Relaxed structures from a DFT study of Cu at the coincidence interface of Ru(0001) with Ta-terminated WC-type TaN(0001)

They can include metastable forms and reference structures, such as a clean host or a free molecule. Learned potentials proposed many of the starting structures, and made any amorphous part.

A slab (CuN39Ru96Ta52), relaxed in r2SCAN with the first 42 atoms held:
188
Lattice="10.8172 0 0 -5.4086 9.368 0 0 0 34.49" pbc="T T F"
N 2.883 0.714 13.628
N 8.751 2.142 13.628
N 0.848 2.871 13.631
N 4.58 6.51 13.628
N -3.352 7.194 13.631
N 2.492 8.67 13.631
N 5.404 9.367 13.605
N 5.805 1.44 13.663
N 3.747 3.616 13.663
N 6.661 4.31 13.663
N -1.231 5.018 13.668
N 1.672 5.795 13.668
N -0.453 7.921 13.668
Ta 4.495 0.215 15.116
Ta 7.492 1 15.118
Ta -0.374 1.65 15.082
Ta 2.523 2.375 15.118
Ta 5.404 3.122 15.115
Ta 8.376 3.787 15.116
Ta 0.52 4.523 15.118
Ta 3.342 5.363 15.116
Ta 6.198 5.991 15.118
Ta -1.757 6.651 15.118
Ta 1.225 7.56 15.118
Ta 4.16 8.221 15.082
Ta -3.798 8.863 15.082
Ru 4.09 2.314 17.349
Ru 6.762 2.387 17.349
Ru 5.362 4.665 17.349
Ru 2.726 0.024 17.378
Ru 1.235 2.34 17.374
Ru 9.427 2.351 17.378
Ru 2.607 4.584 17.386
Ru -2.748 4.813 17.386
Ru 4.06 6.991 17.378
Ru -4.005 7.124 17.374
Ru 0.128 9.337 17.386
Ru 2.757 9.27 17.374
Ru 5.404 9.367 17.368
Ru -0.106 4.707 17.526
Ru 1.378 6.925 17.526
Ru -1.285 7.102 17.526
Cu -0.004 6.248 4.632
Ta 4.569 0.253 6.497
Ta 7.484 0.964 6.509
Ta -0.416 1.682 6.504
Ta 2.496 2.402 6.509
Ta 5.404 3.122 6.507
Ta 8.307 3.834 6.497
Ta 0.426 4.519 6.498
Ta 3.337 5.28 6.497
Ta 6.235 6.002 6.509
Ta -1.713 6.735 6.498
Ta 1.276 7.48 6.499
Ta 4.153 8.169 6.504
Ta -3.75 8.882 6.504
N 10.813 0 7.967
N 2.909 0.723 7.968
N 5.818 1.444 7.971
N 8.73 2.161 7.968
N 0.833 2.869 7.974
N 3.744 3.603 7.971
N 6.651 4.32 7.971
N -1.256 5.039 7.957
N 1.666 5.764 7.958
N 4.574 6.483 7.968
N -3.347 7.208 7.974
N -0.423 7.932 7.958
N 2.502 8.658 7.974
Ta 4.572 0.238 9.363
Ta 7.483 0.962 9.366
Ta -0.42 1.681 9.359
Ta 2.495 2.403 9.366
Ta 5.405 3.122 9.37
Ta 8.319 3.843 9.363
Ta 0.413 4.566 9.361
Ta 3.323 5.286 9.363
Ta 6.236 6.002 9.366
Ta -1.667 6.723 9.361
Ta 1.242 7.446 9.361
Ta 4.156 8.167 9.36
Ta -3.748 8.887 9.359
N 10.813 -0.001 10.788
N 2.909 0.721 10.798
N 5.816 1.44 10.807
N 8.732 2.161 10.798
N 0.832 2.887 10.799
N 3.742 3.606 10.807
N 6.655 4.32 10.807
N -1.248 5.042 10.803
N 1.66 5.768 10.803
N 4.573 6.484 10.798
N -3.329 7.2 10.799
N -0.423 7.924 10.803
N 2.486 8.647 10.799
Ta 4.564 0.237 12.24
Ta 7.479 0.96 12.237
Ta -0.416 1.682 12.222
Ta 2.495 2.407 12.237
Ta 5.404 3.122 12.246
Ta 8.324 3.837 12.24
Ta 0.42 4.567 12.243
Ta 3.326 5.293 12.24
Ta 6.24 6 12.237
Ta -1.669 6.717 12.244
Ta 1.237 7.45 12.244
Ta 4.154 8.169 12.222
Ta -3.75 8.883 12.222
Ru 1.349 0.782 19.501
Ru 4.094 0.776 19.525
Ru 6.78 0.801 19.535
Ru 9.456 0.782 19.501
Ru -0.03 3.121 19.549
Ru 2.704 3.091 19.536
Ru 5.403 3.123 19.513
Ru 8.09 3.162 19.525
Ru 4.025 5.43 19.525
Ru 6.725 5.476 19.535
Ru -2.7 7.829 19.548
Ru 2.712 7.787 19.548
Ru 5.402 7.803 19.501
Ru 1.34 5.42 19.598
Ru -1.394 5.492 19.597
Ru 0.035 7.823 19.597
Ru 2.702 0.01 21.641
Ru 8.117 0 21.64
Ru 10.812 -0.001 21.621
Ru 1.343 2.332 21.64
Ru 4.056 2.337 21.641
Ru 6.756 2.347 21.641
Ru 9.448 2.339 21.641
Ru 5.397 4.681 21.641
Ru 4.059 7.017 21.64
Ru 6.75 7.034 21.64
Ru 5.416 0.015 21.653
Ru -0.018 4.677 21.678
Ru 2.706 4.664 21.653
Ru 8.087 4.686 21.653
Ru -1.357 7.04 21.678
Ru 1.359 7.018 21.677
Ru 1.343 0.779 23.799
Ru 4.051 0.78 23.805
Ru 6.758 0.783 23.807
Ru 9.461 0.781 23.799
Ru -0.009 3.118 23.802
Ru 2.697 3.119 23.807
Ru 5.401 3.123 23.796
Ru 8.106 3.126 23.805
Ru -1.364 5.465 23.807
Ru 1.347 5.461 23.807
Ru 4.047 5.464 23.805
Ru 6.75 5.468 23.807
Ru -2.715 7.811 23.802
Ru -0.005 7.811 23.807
Ru 2.702 7.809 23.802
Ru 5.4 7.81 23.798
Ru 2.696 0.002 25.942
Ru 5.401 0.002 25.942
Ru 8.107 -0.001 25.941
Ru 10.81 0 25.942
Ru 1.343 2.341 25.941
Ru 4.05 2.344 25.942
Ru 6.751 2.342 25.942
Ru 9.456 2.34 25.942
Ru -0.008 4.683 25.945
Ru 2.698 4.683 25.942
Ru 5.402 4.682 25.942
Ru 8.103 4.683 25.942
Ru -1.361 7.027 25.945
Ru 1.346 7.026 25.945
Ru 4.051 7.026 25.942
Ru 6.753 7.029 25.941
Ru 1.346 0.782 27.987
Ru 4.052 0.785 27.988
Ru 6.753 0.781 27.989
Ru 9.457 0.781 27.987
Ru -0.009 3.124 27.986
Ru 2.697 3.125 27.989
Ru 5.401 3.123 27.99
Ru 8.102 3.123 27.988
Ru -1.361 5.466 27.986
Ru 1.345 5.463 27.986
Ru 4.052 5.462 27.988
Ru 6.755 5.464 27.989
Ru -2.71 7.809 27.986
Ru -0.005 7.809 27.986
Ru 2.698 7.806 27.986
Ru 5.403 7.806 27.987

A slab (CuN39Ru95Ta52), relaxed in r2SCAN with the first 42 atoms held:
187
Lattice="10.8172 0 0 -5.4086 9.368 0 0 0 34.49" pbc="T T F"
N 2.883 0.714 13.628
N 8.751 2.142 13.628
N 0.848 2.871 13.631
N 4.58 6.51 13.628
N -3.352 7.194 13.631
N 2.492 8.67 13.631
N 5.404 9.367 13.605
N 5.805 1.44 13.663
N 3.747 3.616 13.663
N 6.661 4.31 13.663
N -1.231 5.018 13.668
N 1.672 5.795 13.668
N -0.453 7.921 13.668
Ta 4.495 0.215 15.116
Ta 7.492 1 15.118
Ta -0.374 1.65 15.082
Ta 2.523 2.375 15.118
Ta 5.404 3.122 15.115
Ta 8.376 3.787 15.116
Ta 0.52 4.523 15.118
Ta 3.342 5.363 15.116
Ta 6.198 5.991 15.118
Ta -1.757 6.651 15.118
Ta 1.225 7.56 15.118
Ta 4.16 8.221 15.082
Ta -3.798 8.863 15.082
Ru 4.09 2.314 17.349
Ru 6.762 2.387 17.349
Ru 5.362 4.665 17.349
Ru 2.726 0.024 17.378
Ru 1.235 2.34 17.374
Ru 9.427 2.351 17.378
Ru 2.607 4.584 17.386
Ru -2.748 4.813 17.386
Ru 4.06 6.991 17.378
Ru -4.005 7.124 17.374
Ru 0.128 9.337 17.386
Ru 2.757 9.27 17.374
Ru 5.404 9.367 17.368
Ru -0.106 4.707 17.526
Ru 1.378 6.925 17.526
Ru -1.285 7.102 17.526
Ta 4.573 0.239 6.505
Ta 7.483 0.96 6.504
Ta -0.42 1.682 6.5
Ta 2.493 2.402 6.503
Ta 5.405 3.122 6.507
Ta 8.317 3.843 6.505
Ta 0.412 4.564 6.506
Ta 3.324 5.283 6.505
Ta 6.237 6.003 6.504
Ta -1.667 6.724 6.506
Ta 1.243 7.445 6.506
Ta 4.156 8.165 6.5
Ta -3.747 8.886 6.5
N 10.813 -0.001 7.963
N 2.909 0.721 7.968
N 5.819 1.441 7.972
N 8.732 2.162 7.968
N 0.829 2.884 7.968
N 3.741 3.603 7.972
N 6.653 4.322 7.972
N -1.252 5.043 7.972
N 1.66 5.765 7.972
N 4.573 6.484 7.968
N -3.332 7.204 7.968
N -0.421 7.926 7.972
N 2.49 8.647 7.968
Ta 4.571 0.24 9.365
Ta 7.483 0.96 9.362
Ta -0.419 1.681 9.356
Ta 2.493 2.403 9.362
Ta 5.404 3.122 9.367
Ta 8.318 3.841 9.365
Ta 0.413 4.564 9.366
Ta 3.325 5.285 9.365
Ta 6.238 6.003 9.362
Ta -1.668 6.723 9.366
Ta 1.242 7.446 9.366
Ta 4.155 8.167 9.356
Ta -3.748 8.886 9.356
N 10.813 -0.001 10.786
N 2.908 0.721 10.797
N 5.816 1.44 10.806
N 8.732 2.16 10.797
N 0.832 2.886 10.798
N 3.742 3.606 10.806
N 6.655 4.32 10.806
N -1.249 5.042 10.807
N 1.66 5.768 10.807
N 4.574 6.484 10.797
N -3.33 7.2 10.798
N -0.423 7.924 10.807
N 2.486 8.648 10.798
Ta 4.564 0.237 12.241
Ta 7.479 0.96 12.236
Ta -0.416 1.681 12.221
Ta 2.495 2.406 12.236
Ta 5.404 3.122 12.245
Ta 8.323 3.837 12.241
Ta 0.42 4.567 12.245
Ta 3.326 5.293 12.241
Ta 6.24 6 12.236
Ta -1.669 6.717 12.245
Ta 1.237 7.451 12.246
Ta 4.154 8.169 12.221
Ta -3.75 8.883 12.221
Ru 1.35 0.783 19.499
Ru 4.093 0.775 19.527
Ru 6.781 0.8 19.538
Ru 9.456 0.783 19.498
Ru -0.03 3.12 19.549
Ru 2.704 3.091 19.535
Ru 5.403 3.125 19.516
Ru 8.09 3.162 19.525
Ru 4.025 5.429 19.522
Ru 6.725 5.475 19.532
Ru -2.699 7.829 19.546
Ru 2.712 7.788 19.547
Ru 5.403 7.804 19.512
Ru 1.341 5.42 19.597
Ru -1.394 5.493 19.598
Ru 0.036 7.823 19.596
Ru 10.812 -0.001 21.619
Ru 1.344 2.334 21.639
Ru 4.056 2.336 21.641
Ru 6.756 2.348 21.641
Ru 9.448 2.339 21.64
Ru 4.059 7.017 21.638
Ru 6.75 7.034 21.638
Ru 2.703 0.009 21.652
Ru 5.417 0.015 21.653
Ru 8.119 0.001 21.652
Ru -0.018 4.677 21.678
Ru 2.706 4.663 21.651
Ru 5.398 4.683 21.653
Ru 8.087 4.685 21.652
Ru -1.356 7.041 21.677
Ru 1.359 7.018 21.676
Ru 1.341 0.782 23.795
Ru 4.05 0.779 23.808
Ru 6.76 0.782 23.81
Ru 9.464 0.784 23.796
Ru -0.008 3.115 23.805
Ru 2.697 3.119 23.803
Ru 5.402 3.126 23.799
Ru 8.107 3.126 23.801
Ru -1.366 5.467 23.809
Ru 1.351 5.463 23.809
Ru 4.043 5.465 23.801
Ru 6.754 5.469 23.804
Ru -2.712 7.809 23.8
Ru -0.004 7.811 23.802
Ru 2.701 7.806 23.8
Ru 5.401 7.81 23.802
Ru 2.693 0 25.944
Ru 5.402 0.003 25.941
Ru 1.347 2.346 25.945
Ru 4.053 2.342 25.94
Ru 6.751 2.342 25.94
Ru 9.453 2.346 25.947
Ru -0.008 4.683 25.935
Ru 2.695 4.678 25.947
Ru 5.402 4.686 25.942
Ru 8.106 4.678 25.948
Ru -1.353 7.029 25.95
Ru 4.07 7.035 25.915
Ru 6.736 7.038 25.914
Ru 5.402 9.348 25.915
Ru 2.703 9.366 25.943
Ru 1.34 7.026 25.951
Ru 1.338 0.795 27.979
Ru 4.064 0.792 27.992
Ru 6.741 0.787 27.991
Ru 9.468 0.791 27.979
Ru -0.007 3.136 27.985
Ru 2.7 3.124 27.985
Ru 5.401 3.111 27.992
Ru 8.102 3.122 27.984
Ru -1.351 5.462 27.985
Ru 1.335 5.455 27.986
Ru 4.038 5.464 27.979
Ru 6.769 5.465 27.981
Ru -2.702 7.796 27.979
Ru -0.004 7.81 27.982
Ru 2.694 7.794 27.978
Cu 5.404 7.807 28.085

A slab (CuN39Ru95Ta52), relaxed in r2SCAN with the first 42 atoms held:
187
Lattice="10.8172 0 0 -5.4086 9.368 0 0 0 34.49" pbc="T T F"
N 2.883 0.714 13.628
N 8.751 2.142 13.628
N 0.848 2.871 13.631
N 4.58 6.51 13.628
N -3.352 7.194 13.631
N 2.492 8.67 13.631
N 5.404 9.367 13.605
N 5.805 1.44 13.663
N 3.747 3.616 13.663
N 6.661 4.31 13.663
N -1.231 5.018 13.668
N 1.672 5.795 13.668
N -0.453 7.921 13.668
Ta 4.495 0.215 15.116
Ta 7.492 1 15.118
Ta -0.374 1.65 15.082
Ta 2.523 2.375 15.118
Ta 5.404 3.122 15.115
Ta 8.376 3.787 15.116
Ta 0.52 4.523 15.118
Ta 3.342 5.363 15.116
Ta 6.198 5.991 15.118
Ta -1.757 6.651 15.118
Ta 1.225 7.56 15.118
Ta 4.16 8.221 15.082
Ta -3.798 8.863 15.082
Ru 4.09 2.314 17.349
Ru 6.762 2.387 17.349
Ru 5.362 4.665 17.349
Ru 2.726 0.024 17.378
Ru 1.235 2.34 17.374
Ru 9.427 2.351 17.378
Ru 2.607 4.584 17.386
Ru -2.748 4.813 17.386
Ru 4.06 6.991 17.378
Ru -4.005 7.124 17.374
Ru 0.128 9.337 17.386
Ru 2.757 9.27 17.374
Ru 5.404 9.367 17.368
Ru -0.106 4.707 17.526
Ru 1.378 6.925 17.526
Ru -1.285 7.102 17.526
Cu -1.25 5.045 4.619
Ta 4.57 0.241 6.507
Ta 7.482 0.958 6.506
Ta -0.421 1.686 6.492
Ta 2.495 2.405 6.505
Ta 5.406 3.119 6.508
Ta 8.287 3.813 6.503
Ta 0.454 4.553 6.503
Ta 3.328 5.284 6.508
Ta 6.241 6.002 6.496
Ta -1.679 6.766 6.503
Ta 1.241 7.443 6.498
Ta 4.156 8.165 6.499
Ta -3.749 8.889 6.503
N 10.81 0.004 7.959
N 2.909 0.722 7.971
N 5.819 1.441 7.974
N 8.729 2.151 7.968
N 0.836 2.877 7.969
N 3.742 3.604 7.974
N 6.644 4.319 7.972
N -1.251 5.044 7.954
N 1.672 5.768 7.972
N 4.578 6.485 7.964
N -3.34 7.212 7.968
N -0.418 7.936 7.973
N 2.489 8.642 7.964
Ta 4.571 0.24 9.368
Ta 7.483 0.959 9.364
Ta -0.42 1.682 9.355
Ta 2.494 2.403 9.365
Ta 5.405 3.123 9.37
Ta 8.319 3.843 9.362
Ta 0.412 4.565 9.363
Ta 3.327 5.286 9.367
Ta 6.238 6.003 9.361
Ta -1.667 6.722 9.363
Ta 1.243 7.446 9.365
Ta 4.156 8.167 9.355
Ta -3.749 8.887 9.358
N 10.812 0 10.786
N 2.908 0.722 10.799
N 5.817 1.44 10.808
N 8.732 2.161 10.797
N 0.831 2.887 10.798
N 3.742 3.606 10.808
N 6.656 4.32 10.807
N -1.249 5.042 10.802
N 1.66 5.768 10.807
N 4.575 6.485 10.797
N -3.33 7.2 10.798
N -0.423 7.924 10.807
N 2.486 8.647 10.797
Ta 4.564 0.237 12.242
Ta 7.479 0.96 12.237
Ta -0.416 1.682 12.221
Ta 2.495 2.407 12.237
Ta 5.405 3.122 12.246
Ta 8.324 3.837 12.24
Ta 0.42 4.567 12.244
Ta 3.326 5.293 12.241
Ta 6.24 6 12.236
Ta -1.669 6.717 12.244
Ta 1.237 7.45 12.245
Ta 4.154 8.169 12.221
Ta -3.75 8.883 12.221
Ru 1.35 0.783 19.499
Ru 4.092 0.775 19.526
Ru 6.782 0.799 19.537
Ru 9.456 0.783 19.499
Ru -0.03 3.12 19.549
Ru 2.703 3.091 19.534
Ru 5.403 3.125 19.515
Ru 8.089 3.162 19.523
Ru 4.025 5.429 19.523
Ru 6.724 5.476 19.533
Ru -2.699 7.829 19.547
Ru 2.712 7.787 19.548
Ru 5.402 7.804 19.515
Ru 1.341 5.42 19.598
Ru -1.394 5.492 19.598
Ru 0.036 7.823 19.595
Ru 10.812 0 21.618
Ru 1.344 2.333 21.638
Ru 4.056 2.336 21.639
Ru 6.756 2.347 21.639
Ru 9.447 2.339 21.639
Ru 4.059 7.017 21.638
Ru 6.75 7.034 21.637
Ru 2.703 0.009 21.654
Ru 5.417 0.015 21.651
Ru 8.119 0.001 21.654
Ru -0.018 4.677 21.675
Ru 2.707 4.663 21.651
Ru 5.398 4.683 21.655
Ru 8.086 4.686 21.652
Ru -1.356 7.042 21.676
Ru 1.359 7.019 21.675
Ru 1.336 0.777 23.796
Ru 4.052 0.78 23.806
Ru 6.76 0.782 23.808
Ru 9.47 0.779 23.797
Ru -0.008 3.114 23.8
Ru 2.699 3.118 23.799
Ru 5.402 3.124 23.796
Ru 8.105 3.124 23.796
Ru -1.367 5.468 23.805
Ru 1.351 5.463 23.803
Ru 4.045 5.472 23.802
Ru 6.752 5.476 23.805
Ru -2.72 7.806 23.801
Ru -0.004 7.813 23.798
Ru 2.708 7.803 23.801
Ru 5.401 7.81 23.806
Ru 5.403 0.007 25.939
Ru 1.347 2.349 25.936
Ru 4.057 2.34 25.938
Ru 6.748 2.34 25.939
Ru 9.454 2.35 25.938
Ru -0.008 4.682 25.917
Ru 2.692 4.675 25.938
Ru 5.403 4.689 25.941
Ru 8.111 4.675 25.939
Ru -1.349 7.026 25.941
Ru 1.338 7.023 25.942
Ru 4.09 7.045 25.948
Ru 6.715 7.05 25.949
Ru 5.403 9.325 25.949
Ru -2.717 9.366 25.942
Ru 2.706 9.363 25.941
Ru 1.341 0.823 27.961
Ru 4.063 0.791 27.994
Ru 6.743 0.784 27.994
Ru 9.467 0.819 27.96
Ru -0.005 3.138 27.974
Ru 2.699 3.123 27.975
Ru 5.403 3.112 27.995
Ru 8.103 3.121 27.975
Ru 4.015 5.447 27.961
Ru 6.793 5.449 27.962
Ru -1.348 5.46 27.974
Ru 1.334 5.453 27.975
Ru -2.678 7.784 27.96
Ru -0.003 7.809 27.973
Ru 2.669 7.78 27.96

A slab (CuN39Ru95Ta52), relaxed in r2SCAN with the first 42 atoms held:
187
Lattice="10.8172 0 0 -5.4086 9.368 0 0 0 34.49" pbc="T T F"
N 2.883 0.714 13.628
N 8.751 2.142 13.628
N 0.848 2.871 13.631
N 4.58 6.51 13.628
N -3.352 7.194 13.631
N 2.492 8.67 13.631
N 5.404 9.367 13.605
N 5.805 1.44 13.663
N 3.747 3.616 13.663
N 6.661 4.31 13.663
N -1.231 5.018 13.668
N 1.672 5.795 13.668
N -0.453 7.921 13.668
Ta 4.495 0.215 15.116
Ta 7.492 1 15.118
Ta -0.374 1.65 15.082
Ta 2.523 2.375 15.118
Ta 5.404 3.122 15.115
Ta 8.376 3.787 15.116
Ta 0.52 4.523 15.118
Ta 3.342 5.363 15.116
Ta 6.198 5.991 15.118
Ta -1.757 6.651 15.118
Ta 1.225 7.56 15.118
Ta 4.16 8.221 15.082
Ta -3.798 8.863 15.082
Ru 4.09 2.314 17.349
Ru 6.762 2.387 17.349
Ru 5.362 4.665 17.349
Ru 2.726 0.024 17.378
Ru 1.235 2.34 17.374
Ru 9.427 2.351 17.378
Ru 2.607 4.584 17.386
Ru -2.748 4.813 17.386
Ru 4.06 6.991 17.378
Ru -4.005 7.124 17.374
Ru 0.128 9.337 17.386
Ru 2.757 9.27 17.374
Ru 5.404 9.367 17.368
Ru -0.106 4.707 17.526
Ru 1.378 6.925 17.526
Ru -1.285 7.102 17.526
Ta 4.573 0.239 6.505
Ta 7.483 0.96 6.504
Ta -0.42 1.682 6.5
Ta 2.493 2.402 6.504
Ta 5.405 3.122 6.507
Ta 8.317 3.843 6.505
Ta 0.412 4.564 6.506
Ta 3.324 5.283 6.505
Ta 6.237 6.003 6.504
Ta -1.667 6.724 6.506
Ta 1.243 7.445 6.506
Ta 4.156 8.165 6.5
Ta -3.748 8.886 6.5
N 10.813 -0.001 7.963
N 2.909 0.721 7.968
N 5.819 1.441 7.972
N 8.732 2.162 7.968
N 0.829 2.884 7.968
N 3.741 3.603 7.972
N 6.653 4.322 7.972
N -1.252 5.043 7.972
N 1.66 5.765 7.972
N 4.573 6.484 7.968
N -3.332 7.203 7.968
N -0.421 7.926 7.972
N 2.49 8.647 7.968
Ta 4.571 0.24 9.365
Ta 7.483 0.96 9.362
Ta -0.419 1.681 9.356
Ta 2.493 2.403 9.362
Ta 5.404 3.122 9.367
Ta 8.318 3.841 9.365
Ta 0.413 4.564 9.366
Ta 3.325 5.285 9.365
Ta 6.238 6.003 9.362
Ta -1.668 6.723 9.366
Ta 1.242 7.446 9.366
Ta 4.155 8.167 9.356
Ta -3.748 8.886 9.356
N 10.813 -0.001 10.786
N 2.908 0.721 10.797
N 5.817 1.44 10.806
N 8.732 2.16 10.797
N 0.832 2.886 10.798
N 3.742 3.606 10.806
N 6.655 4.32 10.806
N -1.249 5.042 10.807
N 1.66 5.768 10.807
N 4.574 6.484 10.797
N -3.33 7.2 10.798
N -0.424 7.924 10.807
N 2.486 8.648 10.798
Ta 4.564 0.237 12.241
Ta 7.479 0.96 12.236
Ta -0.416 1.681 12.221
Ta 2.495 2.406 12.236
Ta 5.404 3.122 12.245
Ta 8.323 3.837 12.241
Ta 0.42 4.567 12.245
Ta 3.326 5.293 12.241
Ta 6.24 6 12.236
Ta -1.669 6.717 12.245
Ta 1.237 7.451 12.246
Ta 4.154 8.169 12.221
Ta -3.75 8.883 12.221
Ru 1.349 0.781 19.508
Ru 4.095 0.778 19.527
Ru 6.779 0.8 19.542
Ru 9.456 0.782 19.502
Ru -0.03 3.121 19.547
Ru 2.708 3.092 19.538
Ru 5.401 3.123 19.515
Ru 8.089 3.162 19.525
Ru 4.027 5.432 19.534
Ru 6.726 5.476 19.535
Ru -2.699 7.829 19.547
Ru 2.714 7.788 19.549
Ru 5.401 7.804 19.502
Ru 1.34 5.42 19.596
Ru -1.393 5.492 19.597
Ru 0.036 7.824 19.596
Ru 2.703 0.008 21.639
Ru 8.116 0.001 21.643
Ru 10.813 0 21.624
Ru 1.34 2.335 21.638
Ru 6.757 2.35 21.641
Ru 9.449 2.339 21.639
Ru 5.399 4.683 21.64
Ru 4.06 7.018 21.643
Ru 6.751 7.035 21.639
Ru 5.415 0.013 21.653
Ru 4.057 2.337 21.66
Ru -0.017 4.677 21.677
Ru 2.703 4.665 21.651
Ru 8.088 4.687 21.652
Ru -1.357 7.04 21.678
Ru 1.36 7.018 21.676
Ru 1.346 0.78 23.798
Ru 4.054 0.782 23.776
Ru 6.756 0.785 23.808
Ru 9.462 0.782 23.796
Ru -0.01 3.12 23.802
Ru 2.698 3.121 23.774
Ru 5.402 3.124 23.767
Ru 8.109 3.127 23.805
Ru -1.363 5.466 23.809
Ru 1.346 5.463 23.808
Ru 4.048 5.462 23.805
Ru 6.752 5.47 23.806
Ru -2.715 7.81 23.803
Ru -0.002 7.81 23.808
Ru 2.702 7.809 23.801
Ru 5.402 7.81 23.796
Ru 2.697 0.003 25.94
Ru 5.403 0.002 25.942
Ru 8.108 0 25.94
Ru 10.812 0.002 25.941
Ru 1.343 2.341 25.938
Cu 4.052 2.345 25.899
Ru 6.754 2.342 25.941
Ru 9.457 2.342 25.947
Ru 2.701 4.684 25.941
Ru 5.404 4.686 25.941
Ru 8.104 4.684 25.949
Ru 4.053 7.025 25.941
Ru 6.756 7.028 25.946
Ru -0.006 4.683 25.952
Ru -1.359 7.029 25.952
Ru 1.347 7.026 25.951
Ru 1.341 0.778 27.965
Ru 4.054 0.766 27.997
Ru 6.762 0.779 27.968
Ru 9.46 0.759 27.992
Ru 0.017 3.13 27.989
Ru 2.684 3.133 27.995
Ru 5.419 3.132 27.996
Ru 8.084 3.129 27.992
Ru 1.354 5.44 27.99
Ru 6.753 5.443 27.994
Ru -1.359 5.467 27.99
Ru 4.052 5.471 27.967
Ru -2.69 7.827 27.99
Ru -0.02 7.824 27.991
Ru 2.72 7.818 27.991
Ru 5.385 7.818 27.992
